Relaxed structures: P-3m1 TiSe2(0001) on Pmc21 AlGaN2(010) [wurtzite (10-10)]

3 cells of TiSe2(0001) on 2 of AlGaN2(010), with [01-10] along [10-1]; the film is strained by +2.3% and −4.3% in the plane and +1.4% along its normal. The learned potential PET-MAD placed the film on the substrate, for up to three pairs of terminations. DFT then relaxed up to 6 Å on each side of the interface, with the rest of the substrate held and the rest of the film rigid, and the same atoms of each slab alone.

The interface (16 Al, 16 Ga, 32 N, 12 Se and 6 Ti atoms), relaxed in r2SCAN+rVV10:
82
Lattice="3.1415 5.0877 0 -3.1415 5.0877 0 0 0 44.8" pbc="T T F"
N 0 1.965 6.704
N 0 7.053 6.704
Ga 0 0.17 6.918
Ga 0 5.258 6.918
Al -1.57 7.619 7.467
Al 1.572 7.619 7.467
N -1.57 4.422 7.573
N 1.571 4.422 7.573
N -1.571 6.983 9.309
N 1.57 6.983 9.309
Al -1.571 5.1 9.393
Al 1.571 5.1 9.393
Ga -0.001 2.53 10.236
N 0 4.499 10.218
Ga -0.001 7.618 10.236
N 0 9.587 10.218
Ga 0 0.002 12.076
N 0 1.963 12.105
Ga 0 5.09 12.076
N 0 7.051 12.105
Al -1.571 2.544 12.977
Al 1.571 2.544 12.977
N -1.571 4.433 13.014
N 1.571 4.433 13.014
N -1.571 6.976 14.742
N 1.571 6.976 14.742
Al -1.571 5.088 14.779
Al 1.571 5.088 14.779
Ga 0 2.546 15.681
N 0 4.507 15.651
Ga 0 7.634 15.681
N 0 9.595 15.651
Ga 0 0.002 17.511
N 0 1.963 17.54
Ga 0 5.09 17.511
N 0 7.051 17.54
Al -1.571 2.544 18.412
Al 1.571 2.544 18.412
N -1.571 4.433 18.45
N 1.571 4.433 18.45
Al -1.571 5.088 20.215
Al 1.571 5.088 20.215
N -1.571 6.976 20.177
N 1.571 6.976 20.177
Ga 0 2.546 21.116
N 0 4.507 21.087
Ga 0 7.634 21.116
N 0 9.595 21.087
Ga -3.139 5.089 22.938
N 0.001 1.965 22.977
Ga 0.002 5.079 22.954
N 0.001 7.041 22.982
Al -1.573 2.554 23.831
Al 1.574 2.554 23.83
N -1.58 4.438 23.862
N 1.586 4.438 23.859
N -1.596 6.958 25.636
N 1.596 6.958 25.637
Al -1.578 5.068 25.674
Al 1.592 5.068 25.671
Ga -0.001 2.706 26.377
N 0.01 4.538 26.377
Ga -0.001 7.63 26.449
N 0.007 9.498 26.445
Se -0.106 6.586 28.941
Se -0.107 3.122 29.035
Se -0.113 9.952 29.021
Ti -1.245 4.866 30.506
Ti -1.141 8.29 30.549
Ti 1.996 6.516 30.585
Se 0.825 4.858 32.041
Se 0.911 1.482 32.078
Se 0.896 8.24 32.07
Se -0.226 3.168 35.106
Se 2.915 4.864 35.106
Se -0.226 6.559 35.106
Ti 1.839 3.156 36.639
Ti -1.303 4.852 36.639
Ti 1.839 6.548 36.639
Se 0.766 1.47 38.173
Se 0.766 4.862 38.173
Se 0.766 8.253 38.173

The strained slab of P-3m1 TiSe2(0001) alone (12 Se and 6 Ti atoms), relaxed in r2SCAN+rVV10:
18
Lattice="3.1415 5.0877 0 -3.1415 5.0877 0 0 0 22.4" pbc="T T F"
Se -0.076 3.17 6.552
Se -0.076 6.561 6.551
Se -0.076 9.953 6.551
Ti -1.151 4.863 8.091
Ti 1.99 6.559 8.091
Ti -1.151 8.255 8.093
Se 0.919 4.865 9.624
Se -2.222 6.561 9.625
Se 0.92 8.257 9.624
Se -0.165 3.174 12.675
Se 2.977 4.87 12.675
Se -0.165 6.565 12.675
Ti 1.9 3.162 14.208
Ti -1.242 4.858 14.208
Ti 1.9 6.554 14.208
Se 0.827 1.476 15.742
Se 0.827 4.867 15.742
Se 0.827 8.259 15.742
